Relaxed surfaces of GeZr3O8 (I-42m)

Miller indices refer to the conventional cell with roughly a = 5.0 Å, c = 10.5 Å. A slab's termination, or an adsorbate's site, needn't be the most stable one. Unless it was free, the lattice is the bulk crystal's, which may come from another functional.

A (001) slab (4 Ge, 32 O and 12 Zr atoms), relaxed in r2SCAN with the first 16 atoms held:
48
Lattice="5.0149 5.0149 0 -5.0149 5.0149 0 0 0 24.7471" pbc="T T F"
Zr 0 2.507 9.774
Zr -2.507 5.015 9.774
Zr 2.507 5.015 9.774
Zr 0 7.522 9.774
O 0.983 0.983 10.72
O -0.983 4.032 10.72
O 4.032 4.032 10.72
O 0.983 5.998 10.72
O -1.438 1.438 11.467
O -3.577 3.577 11.467
O 1.438 3.577 11.467
O -1.438 6.453 11.467
Zr 0 0 12.397
Ge -2.507 2.507 12.397
Ge 2.507 2.507 12.397
Zr 0 5.015 12.397
O -1.16 1.163 6.28
O 1.169 3.844 6.283
O -1.159 6.178 6.282
O 1.17 8.857 6.281
Ge 0.006 5.012 6.979
Ge 0.003 10.025 6.976
Zr -2.504 7.518 7.21
Zr 2.51 7.518 7.21
O -1.075 3.935 7.947
O -3.93 6.084 7.945
O 1.086 6.087 7.949
O -1.074 8.948 7.945
O -1.54 1.541 8.885
O -3.464 3.464 8.887
O 1.551 3.464 8.887
O -1.543 6.558 8.886
O 1.424 1.429 13.293
O -1.431 3.591 13.294
O 1.428 6.44 13.293
O -1.425 8.6 13.293
O -1.004 1.005 14.127
O 1.003 4.011 14.126
O -1.005 6.018 14.127
O 1.002 9.025 14.128
Zr 0.017 2.495 15.019
Zr -2.496 4.997 15.02
Zr 2.496 5.03 15.019
Zr -0.017 7.532 15.019
O -1.335 3.653 15.966
O 3.654 3.678 15.966
O -3.658 6.349 15.967
O 1.335 6.375 15.965

A (001) slab (4 Ge, 32 O and 12 Zr atoms), relaxed in r2SCAN with the first 16 atoms held:
48
Lattice="5.0149 5.0149 0 -5.0149 5.0149 0 0 0 24.7471" pbc="T T F"
O -1.335 3.653 6.281
O 3.654 3.678 6.281
O -3.658 6.349 6.28
O 1.335 6.375 6.282
Zr 0.017 2.495 7.228
Zr -2.496 4.997 7.227
Zr 2.496 5.03 7.228
Zr -0.017 7.532 7.228
O -1.004 1.005 8.12
O 1.003 4.011 8.121
O -1.005 6.018 8.12
O 1.002 9.025 8.119
O 1.424 1.429 8.954
O -1.431 3.591 8.953
O 1.428 6.44 8.954
O -1.425 8.6 8.954
Zr -0.001 5.014 9.845
Zr 5.014 5.015 9.845
Ge -2.508 2.507 9.852
Ge 2.507 2.507 9.853
O -3.587 3.591 10.753
O 1.43 3.593 10.753
O -1.43 6.437 10.753
O 3.587 6.44 10.753
O 0.974 0.977 11.57
O -0.975 4.035 11.57
O 0.973 5.992 11.57
O -0.975 9.05 11.57
Zr -0.003 2.504 12.494
Zr -2.512 5.009 12.48
Zr 2.501 5.008 12.48
Zr -0.003 7.521 12.494
O 1.557 3.453 13.366
O -1.545 6.548 13.368
O 3.469 6.548 13.368
O 1.558 8.468 13.365
O -1.067 3.916 14.324
O -3.929 6.078 14.325
O 1.086 6.078 14.324
O -1.067 8.93 14.324
Zr -2.501 7.507 15.052
Zr 2.514 7.507 15.052
Ge 0.007 4.999 15.288
Ge 0.007 10.014 15.288
O 1.176 3.832 15.98
O -1.161 6.166 15.979
O 3.854 6.165 15.979
O 1.175 8.846 15.98

A (001) slab with H2O added as an adsorbate (4 Ge, 2 H, 33 O and 12 Zr atoms), relaxed in r2SCAN with the first 16 atoms held:
51
Lattice="5.0149 5.0149 0 -5.0149 5.0149 0 0 0 24.7471" pbc="T T F"
O -1.335 3.653 6.281
O 3.654 3.678 6.281
O -3.658 6.349 6.28
O 1.335 6.375 6.282
Zr 0.017 2.495 7.228
Zr -2.496 4.997 7.227
Zr 2.496 5.03 7.228
Zr -0.017 7.532 7.228
O -1.004 1.005 8.12
O 1.003 4.011 8.121
O -1.005 6.018 8.12
O 1.002 9.025 8.119
O 1.424 1.429 8.954
O -1.431 3.591 8.953
O 1.428 6.44 8.954
O -1.425 8.6 8.954
Zr -0.001 5.015 9.844
Zr 5.014 5.014 9.847
Ge -2.508 2.507 9.854
Ge 2.507 2.506 9.853
O -3.586 3.591 10.753
O 1.436 3.595 10.759
O -1.428 6.442 10.759
O 3.587 6.438 10.753
O 0.983 0.984 11.543
O -0.97 4.036 11.566
O 0.975 5.993 11.561
O -0.97 9.054 11.588
Zr 0.014 2.506 12.485
Zr -2.511 5.021 12.47
Zr 2.492 5.004 12.486
Zr -0.005 7.512 12.502
O -1.522 1.522 13.371
O -3.455 3.463 13.368
O 1.56 3.45 13.385
O -1.536 6.537 13.388
O -3.929 6.063 14.245
O -1.052 3.912 14.304
O 1.12 6.095 14.274
O -1.067 8.909 14.363
Zr -2.469 2.509 15.021
Zr -2.527 7.463 15.115
Ge -4.992 4.998 15.237
Ge 0.041 5.015 15.243
O -1.081 1.192 15.994
O -3.779 3.897 15.994
O 1.177 3.894 15.982
O -1.081 6.149 15.982
O -3.389 6.602 17.061
H 0.676 1.76 17.173
H -3.22 5.651 17.178

A (001) slab with H2O added as an adsorbate (4 Ge, 2 H, 33 O and 12 Zr atoms), relaxed in r2SCAN with the first 16 atoms held:
51
Lattice="5.0149 5.0149 0 -5.0149 5.0149 0 0 0 24.7471" pbc="T T F"
O -1.335 3.653 6.281
O 3.654 3.678 6.281
O -3.658 6.349 6.28
O 1.335 6.375 6.282
Zr 0.017 2.495 7.228
Zr -2.496 4.997 7.227
Zr 2.496 5.03 7.228
Zr -0.017 7.532 7.228
O -1.004 1.005 8.12
O 1.003 4.011 8.121
O -1.005 6.018 8.12
O 1.002 9.025 8.119
O 1.424 1.429 8.954
O -1.431 3.591 8.953
O 1.428 6.44 8.954
O -1.425 8.6 8.954
Zr 5.006 5.018 9.839
Zr 0.008 5.016 9.852
Ge -2.503 7.515 9.852
Ge 2.511 7.517 9.854
O -3.566 3.611 10.749
O 3.575 6.42 10.748
O 1.465 3.598 10.78
O -1.437 6.42 10.756
O 0.977 1.015 11.508
O 0.997 6 11.541
O -0.932 4.031 11.604
O -0.941 9.04 11.591
Zr -2.537 5.033 12.412
Zr 0.059 2.521 12.521
Zr 2.517 5.007 12.469
Zr 0.054 7.521 12.534
O -3.312 3.413 13.334
O -1.456 1.487 13.368
O 1.612 3.458 13.45
O -1.432 6.415 13.395
O -3.837 5.961 14.17
O 1.14 6.118 14.192
O -0.936 8.822 14.33
O -0.864 3.802 14.488
Zr -2.379 2.447 15.045
Zr -2.433 7.356 15.097
Ge -4.87 4.912 15.228
Ge 0.048 5.15 15.215
O -3.682 3.772 15.941
O -0.986 1.08 15.965
O -1.04 6.226 16.012
O 1.372 4.52 16.207
O 1.432 2.067 16.712
H 0.501 1.793 16.79
H 1.162 3.763 16.799

A (001) slab with H2O added as an adsorbate (4 Ge, 2 H, 33 O and 12 Zr atoms), relaxed in r2SCAN with the first 16 atoms held:
51
Lattice="5.0149 5.0149 0 -5.0149 5.0149 0 0 0 24.7471" pbc="T T F"
O -1.16 1.163 6.28
O 1.169 3.844 6.283
O -1.159 6.178 6.282
O 1.17 8.857 6.281
Ge 0.006 5.012 6.979
Ge 0.003 10.025 6.976
Zr -2.504 7.518 7.21
Zr 2.51 7.518 7.21
O -1.075 3.935 7.947
O -3.93 6.084 7.945
O 1.086 6.087 7.949
O -1.074 8.948 7.945
O -1.54 1.541 8.885
O -3.464 3.464 8.887
O 1.551 3.464 8.887
O -1.543 6.558 8.886
Zr -0.023 2.539 9.768
Zr -2.522 5.022 9.761
Zr 2.468 5.034 9.784
Zr -0.013 7.549 9.769
O 0.976 1.008 10.673
O -0.99 4.069 10.701
O 4.015 4.059 10.695
O 0.953 6.026 10.706
O -1.437 1.467 11.504
O 1.422 3.654 11.491
O -1.433 6.477 11.541
O 1.408 8.614 11.456
Zr 0.02 0.031 12.377
Ge -2.536 2.541 12.393
Ge 2.478 2.551 12.385
Zr -0.053 5.055 12.464
O 1.374 1.487 13.247
O -1.488 3.639 13.306
O 3.565 3.597 13.332
O 1.446 6.446 13.325
O 0.992 9.021 14.015
O -0.96 0.977 14.13
O 0.984 4.017 14.1
O -0.987 5.994 14.324
Zr 2.474 5.044 14.902
Zr 0.206 2.368 15.014
Zr -0.129 7.712 15.075
Zr -2.45 4.733 15.159
O -1.159 3.417 16.001
O 3.458 3.745 15.988
O -3.495 6.294 15.985
O 1.274 6.254 16.096
O 1.153 8.676 16.582
H 1.602 6.855 16.787
H -4.327 4.347 17.07

A (001) slab (4 Ge, 32 O and 12 Zr atoms), relaxed in r2SCAN with the first 16 atoms held:
48
Lattice="5.0149 5.0149 0 -5.0149 5.0149 0 0 0 24.7471" pbc="T T F"
O -1.16 1.163 6.28
O 1.169 3.844 6.283
O -1.159 6.178 6.282
O 1.17 8.857 6.281
Ge 0.006 5.012 6.979
Ge 0.003 10.025 6.976
Zr -2.504 7.518 7.21
Zr 2.51 7.518 7.21
O -1.075 3.935 7.947
O -3.93 6.084 7.945
O 1.086 6.087 7.949
O -1.074 8.948 7.945
O -1.54 1.541 8.885
O -3.464 3.464 8.887
O 1.551 3.464 8.887
O -1.543 6.558 8.886
Zr -0.003 2.504 9.766
Zr -2.503 5.017 9.773
Zr 2.492 5.019 9.774
Zr -0.004 7.538 9.766
O -0.976 4.031 10.692
O 4.027 4.044 10.691
O -4.034 5.994 10.69
O 0.969 6.006 10.692
O -1.41 1.438 11.504
O 1.435 3.619 11.502
O -1.442 6.42 11.503
O 1.402 8.601 11.503
Zr -0.004 0.005 12.43
Ge -2.512 2.512 12.376
Ge 2.504 2.512 12.374
Zr -0.004 5.019 12.43
O 1.379 1.482 13.271
O -1.478 3.633 13.275
O 1.469 6.407 13.275
O -1.387 8.558 13.271
O -0.981 1.015 14.187
O 1.004 4.046 14.187
O -1.013 5.994 14.188
O 0.973 9.025 14.186
Zr 0.284 2.33 15.057
Zr -2.328 4.73 15.059
Zr 2.32 5.308 15.059
Zr -0.291 7.709 15.057
O -1.16 3.406 15.992
O 3.404 3.868 15.989
O -3.412 6.171 15.989
O 1.152 6.633 15.992
